Relaxed structures from a DFT study of Si3Ge (P-4m2) with Ga on 4.17% of the Si sites (1.5×10²¹ cm⁻³); ordered alloy, periodic array of neutral dopants, site beside 2 Si and 2 Ge, at the undoped r2SCAN lattice

They can include metastable forms, forms that only their symmetry keeps from distorting, and reference structures, such as a clean host or a free molecule. Many lattices were held, and may come from another functional.

A doped cell (GaGe8Si23), relaxed in r2SCAN on the undoped crystal's lattice:
{"group": "Fmm2", "cell": {"a": 15.542, "b": 15.542, "c": 10.985}, "sites": [["Ga", "4a", 0, 0, 0.7459], ["Ge", "8d", 0.1244, 0, 0.3754], ["Ge", "8d", 0.1257, 0, 0.876], ["Ge", "16e", 0.1252, 0.2494, 0.8744], ["Si", "4a", 0, 0, 0.2472], ["Si", "8b", 0.25, 0.25, 0.2472], ["Si", "8c", 0, 0.1244, 0.1248], ["Si", "8c", 0, 0.1271, 0.6234], ["Si", "8c", 0, 0.2494, 0.2466], ["Si", "8d", 0.2498, 0, 0.2484], ["Si", "16e", 0.1247, 0.1258, 0.5022], ["Si", "16e", 0.1257, 0.1245, 0.0031], ["Si", "16e", 0.2496, 0.1251, 0.6256]]}

A doped cell (GaGe8Si23), relaxed in r2SCAN on the undoped crystal's lattice:
{"group": "I-42m", "cell": {"a": 10.99, "c": 10.985}, "sites": [["Ga", "2b", 0, 0, 0.5], ["Ge", "16j", 0.001, 0.2504, 0.7503], ["Si", "2a", 0, 0, 0], ["Si", "4c", 0, 0.5, 0], ["Si", "8i", 0.1243, 0.1243, 0.1227], ["Si", "8i", 0.1265, 0.1265, 0.6232], ["Si", "8i", 0.2494, 0.2494, 0.001], ["Si", "16j", 0.1244, 0.3747, 0.3783]]}
